Relaxed structures: I41/amd BaCu2O2(100) on Fddd Ag2SO4(001)

1 cell of BaCu2O2(100) on 2 of Ag2SO4(001), with [010] along [100]; the film is strained by +1.4% and +1.3% in the plane and −0.5% along its normal. The learned potential PET-MAD placed the film on the substrate, for up to three pairs of terminations. DFT then relaxed up to 6 Å on each side of the interface, with the rest of the substrate held and the rest of the film rigid, and the same atoms of each slab alone.

The interface (24 Ag, 14 Ba, 28 Cu, 76 O and 12 S atoms), relaxed in r2SCAN+rVV10:
154
Lattice="5.7743 0 0 0 10.1552 0 0 0 51.2" pbc="T T F"
O 2.289 1.649 6.808
O 0.593 3.422 6.81
O 5.176 6.727 6.808
O 3.48 8.5 6.81
S 1.444 2.54 7.638
S 4.332 7.617 7.638
Ag 4.267 0.809 7.738
Ag 4.402 4.308 7.732
Ag 1.38 5.886 7.738
Ag 1.515 9.386 7.732
O 0.577 1.674 8.513
O 2.321 3.407 8.5
O 3.464 6.751 8.513
O 5.208 8.484 8.5
O 3.74 0.867 10.1
O 4.92 4.212 10.099
O 0.853 5.945 10.1
O 2.033 9.289 10.099
Ag 0.043 1.814 10.883
Ag 2.838 3.274 10.876
Ag 2.93 6.892 10.883
Ag 5.726 8.352 10.876
S 2.887 0 10.953
S 0 5.078 10.953
O 2.043 0.868 11.813
O 0.844 4.21 11.813
O 4.93 5.945 11.813
O 3.731 9.287 11.813
O 5.175 1.671 13.251
O 3.487 3.407 13.251
O 2.288 6.749 13.251
O 0.6 8.484 13.251
Ag 1.444 0.698 14.109
S 4.331 2.539 14.109
Ag 1.444 4.38 14.109
Ag 4.331 5.776 14.109
S 1.444 7.616 14.109
Ag 4.331 9.457 14.109
O 3.487 1.671 14.967
O 5.175 3.407 14.967
O 0.6 6.749 14.967
O 2.288 8.484 14.967
O 0.844 0.868 16.405
O 2.043 4.21 16.405
O 3.731 5.945 16.405
O 4.93 9.287 16.405
S 0 0 17.263
Ag 2.887 1.841 17.263
Ag 0 3.237 17.263
S 2.887 5.078 17.263
Ag 0 6.918 17.263
Ag 2.887 8.314 17.263
O 4.93 0.868 18.121
O 3.731 4.21 18.121
O 2.043 5.945 18.121
O 0.844 9.287 18.121
O 5.191 6.837 19.524
O 0.503 3.28 19.641
O 3.471 8.559 19.551
O 2.265 1.624 19.745
Ag 1.316 5.683 20.374
S 4.283 7.64 20.384
Ag 1.282 9.508 20.353
Ag 4.376 0.825 20.522
Ag 4.287 4.274 20.479
S 1.404 2.529 20.575
O 3.413 6.697 21.136
O 2.229 3.483 21.34
O 5.079 8.461 21.34
O 0.584 1.712 21.517
O 2.202 9.193 22.468
O 0.903 5.976 22.734
O 4.77 4.427 22.828
O 3.845 0.772 23.011
Ag 3.041 6.495 23.437
Ag 0.186 8.322 23.537
S 2.958 9.883 23.528
S 0.031 5.119 23.596
Ag 5.695 1.868 24.139
O 0.866 4.15 24.348
O 3.724 8.848 24.293
O 1.956 0.369 24.484
O 5.144 6.051 24.591
Cu 1.21 9.303 25.754
Ag 3.854 3.224 25.888
Cu 5.343 1.269 26.765
Ba 3.946 7.736 26.773
O 0.927 7.869 26.835
Cu 2.439 1.283 26.884
Ba 0.917 5.111 26.873
O 0.983 2.387 26.967
O 3.606 5.154 26.987
O 3.907 0.215 27.086
Cu 0.969 8.951 28.32
Cu 3.77 4.077 28.44
Ba 3.838 0.101 29.746
Ba 0.955 2.636 29.721
O 3.891 2.773 29.723
O 0.934 5.329 29.701
Cu 2.38 6.469 29.669
Cu 5.264 6.457 29.681
O 3.83 7.596 29.67
O 0.951 10.143 29.703
Cu 0.947 9 31.121
Cu 3.851 3.896 31.153
O 3.833 0.261 32.535
Cu 2.391 1.389 32.533
Cu 5.279 1.383 32.533
O 0.946 2.512 32.533
O 3.834 5.077 32.535
Ba 0.944 5.199 32.534
Ba 3.835 7.73 32.533
O 0.945 7.851 32.533
Cu 3.833 3.924 33.947
Cu 0.945 9.001 33.951
O 0.947 -0.001 35.365
Ba 3.831 0.122 35.365
Ba 0.948 2.652 35.364
O 3.832 2.774 35.363
O 0.946 5.338 35.365
Cu 2.392 6.461 35.364
Cu 5.278 6.466 35.364
O 3.833 7.589 35.364
Cu 3.832 3.924 36.782
Cu 0.946 9.002 36.778
O 3.833 0.261 38.196
Cu 2.391 1.389 38.195
Cu 5.279 1.383 38.195
O 0.946 2.512 38.194
O 3.834 5.077 38.196
Ba 0.944 5.199 38.196
Ba 3.835 7.73 38.195
O 0.945 7.851 38.194
Cu 3.833 3.924 39.609
Cu 0.945 9.001 39.613
Ba 3.832 0.187 41.042
Ba 0.947 2.673 41.044
O 0.944 10.131 41.015
O 3.833 2.868 41.093
O 0.944 5.369 41.074
Cu 2.377 6.536 41.083
Cu 5.282 6.533 41.084
O 3.83 7.676 41.072
Cu 0.945 8.651 42.167
Cu 3.832 4.185 42.393
O 3.83 0.383 43.734
O 3.826 5.388 43.731
O 0.944 2.587 43.754
Cu 2.379 1.471 43.905
Cu 5.282 1.471 43.904
Ba 0.946 5.158 43.876
O 0.945 7.859 43.888
Ba 3.833 7.863 43.898
Cu 0.942 9.713 44.282

The strained slab of I41/amd BaCu2O2(100) alone (14 Ba, 28 Cu and 28 O atoms), relaxed in r2SCAN+rVV10:
70
Lattice="5.7743 0 0 0 10.1552 0 0 0 32" pbc="T T F"
Cu 0.938 9.725 7.133
Cu 2.367 1.483 7.452
Cu 5.294 1.486 7.452
Ba 0.898 5.193 7.521
O 0.94 7.884 7.487
Ba 3.817 7.899 7.497
O 3.832 0.424 7.606
O 0.945 2.597 7.566
O 3.936 5.427 7.624
Cu 3.842 4.189 8.933
Cu 0.932 8.659 9.234
O 3.79 2.878 10.232
Ba 3.818 0.201 10.348
Ba 0.931 2.676 10.334
O 0.93 5.385 10.286
Cu 2.363 6.547 10.272
Cu 5.269 6.547 10.272
O 3.814 7.684 10.287
O 0.928 0.001 10.373
Cu 3.811 3.961 11.7
Cu 0.931 9.048 11.802
O 3.82 0.249 13.153
Cu 2.378 1.377 13.152
Cu 5.266 1.371 13.152
O 0.933 2.5 13.151
O 3.821 5.065 13.153
Ba 0.931 5.188 13.152
Ba 3.822 7.718 13.151
O 0.932 7.84 13.151
Cu 3.82 3.912 14.566
Cu 0.932 8.989 14.569
Ba 3.818 0.11 15.983
Ba 0.935 2.64 15.982
O 3.819 2.762 15.982
O 0.933 5.326 15.984
Cu 2.379 6.449 15.982
Cu 5.265 6.454 15.983
O 3.82 7.577 15.982
O 0.934 10.143 15.984
Cu 3.819 3.912 17.4
Cu 0.933 8.99 17.396
O 3.82 0.249 18.814
Cu 2.378 1.377 18.813
Cu 5.266 1.371 18.813
O 0.933 2.5 18.813
O 3.821 5.065 18.814
Ba 0.931 5.188 18.814
Ba 3.822 7.718 18.813
O 0.932 7.84 18.812
Cu 3.82 3.912 20.227
Cu 0.932 8.989 20.231
O 0.931 10.119 21.633
Ba 3.819 0.175 21.661
Ba 0.933 2.66 21.662
O 3.82 2.856 21.711
O 0.93 5.357 21.692
Cu 2.364 6.524 21.701
Cu 5.269 6.521 21.702
O 3.817 7.664 21.69
Cu 0.932 8.639 22.786
Cu 3.818 4.173 23.011
O 3.813 5.376 24.349
O 3.816 0.371 24.352
O 0.931 2.575 24.372
Cu 2.366 1.459 24.523
Cu 5.269 1.459 24.522
Ba 0.933 5.146 24.494
O 0.932 7.847 24.506
Ba 3.82 7.851 24.516
Cu 0.928 9.701 24.901
